Relaxed crystal structures

CoNi (P4/mmm), relaxed in PBE:
{"group": "P4/mmm", "cell": {"a": 2.462, "c": 3.599}, "sites": [["Co", "1a", 0, 0, 0], ["Ni", "1d", 0.5, 0.5, 0.5]]}
